Relaxed crystal structures

Ba2BiV2O7(PO4) (P21/c), relaxed in r2SCAN:
{"group": "P2_1/c", "cell": {"a": 12.272, "b": 7.726, "c": 10.928, "beta": 103.06}, "sites": [["Ba", "4e", 0.0538, 0.2473, 0.3891], ["Ba", "4e", 0.2784, 0.732, 0.9454], ["Bi", "4e", 0.4966, 0.5007, 0.72], ["V", "4e", 0.1843, 0.0175, 0.174], ["V", "4e", 0.1879, 0.02, 0.6708], ["P", "4e", 0.4053, 0.246, 0.4779], ["O", "4e", 0.1103, 0.5582, 0.7728], ["O", "4e", 0.1149, 0.5596, 0.0355], ["O", "4e", 0.1219, 0.5565, 0.533], ["O", "4e", 0.1274, 0.5554, 0.2812], ["O", "4e", 0.1694, 0.2488, 0.1674], ["O", "4e", 0.3013, 0.1362, 0.4502], ["O", "4e", 0.3158, 0.569, 0.7167], ["O", "4e", 0.3207, 0.5606, 0.1954], ["O", "4e", 0.3835, 0.0579, 0.9791], ["O", "4e", 0.4796, 0.2161, 0.378], ["O", "4e", 0.4846, 0.2037, 0.6103]]}

Li3VO4 (I-42m), relaxed in r2SCAN:
{"group": "I-42m", "cell": {"a": 4.417, "c": 8.602}, "sites": [["V", "2a", 0, 0, 0], ["Li", "2b", 0, 0, 0.5], ["Li", "4d", 0, 0.5, 0.25], ["O", "8i", 0.2241, 0.2241, 0.115]]}

LiBeVO4 (R3), relaxed in r2SCAN:
{"group": "R3", "cell": {"a": 13.362, "c": 8.917}, "sites": [["Li", "9b", 0.0216, 0.2117, 0.0846], ["Li", "9b", 0.9842, 0.7941, 0.5788], ["Be", "9b", 0.0179, 0.2139, 0.413], ["Be", "9b", 0.9898, 0.7919, 0.9132], ["V", "9b", 0.2152, 0.1968, 0.2462], ["V", "9b", 0.7941, 0.8031, 0.7471], ["O", "9b", 0.1004, 0.2183, 0.2737], ["O", "9b", 0.9136, 0.7903, 0.7708], ["O", "9b", 0.3397, 0.3284, 0.2463], ["O", "9b", 0.6781, 0.6662, 0.747], ["O", "9b", 0.2173, 0.1132, 0.3893], ["O", "9b", 0.8023, 0.8665, 0.5765], ["O", "9b", 0.2002, 0.1331, 0.0741], ["O", "9b", 0.7849, 0.8804, 0.8937]]}

CsBeVO4 (F-43m), relaxed in r2SCAN:
{"group": "F-43m", "cell": {"a": 7.718}, "sites": [["V", "4a", 0, 0, 0], ["Cs", "4b", 0.5, 0.5, 0.5], ["Be", "4c", 0.25, 0.25, 0.25], ["O", "16e", 0.1277, 0.1277, 0.1277]]}

LiBeVO4 (I-4), relaxed in r2SCAN:
{"group": "I-4", "cell": {"a": 4.492, "c": 7.629}, "sites": [["V", "2a", 0, 0, 0], ["Li", "2b", 0, 0, 0.5], ["Be", "2c", 0, 0.5, 0.25], ["O", "8g", 0.1737, 0.2662, 0.1236]]}

LiBeVO4 (I-4), relaxed in PBE0:
{"group": "I-4", "cell": {"a": 4.505, "c": 7.635}, "sites": [["V", "2a", 0, 0, 0], ["Li", "2b", 0, 0, 0.5], ["Be", "2c", 0, 0.5, 0.25], ["O", "8g", 0.1689, 0.2653, 0.1228]]}

YVO4 (I41/amd), relaxed in PBE0:
{"group": "I4_1/amd", "origin": 2, "cell": {"a": 7.122, "c": 6.262}, "sites": [["Y", "4a", 0, 0.75, 0.125], ["V", "4b", 0, 0.25, 0.375], ["O", "16h", 0, 0.433, 0.2021]]}

LaVO4 (I41/amd), relaxed in PBE0:
{"group": "I4_1/amd", "origin": 2, "cell": {"a": 7.467, "c": 6.513}, "sites": [["La", "4a", 0, 0.75, 0.125], ["V", "4b", 0, 0.25, 0.375], ["O", "16h", 0, 0.4257, 0.2092]]}

Na3Al2V3O12 (Ia-3d), relaxed in r2SCAN:
{"group": "Ia-3d", "cell": {"a": 12.096}, "sites": [["Na", "24c", 0.125, 0, 0.25], ["Al", "16a", 0, 0, 0], ["V", "24d", 0.375, 0, 0.25], ["O", "96h", -0.0377, 0.0436, 0.1471]]}

LiMgVO4 (I-4), relaxed in PBE0:
{"group": "I-4", "cell": {"a": 4.457, "c": 9.252}, "sites": [["V", "2a", 0, 0, 0], ["Li", "2b", 0, 0, 0.5], ["Mg", "2c", 0, 0.5, 0.25], ["O", "8g", 0.1942, 0.2454, 0.1051]]}

KBeVO4 (I-4), relaxed in r2SCAN:
{"group": "I-4", "cell": {"a": 5.278, "c": 7.517}, "sites": [["V", "2a", 0, 0, 0], ["K", "2b", 0, 0, 0.5], ["Be", "2c", 0, 0.5, 0.25], ["O", "8g", 0.0696, 0.2556, 0.1296]]}
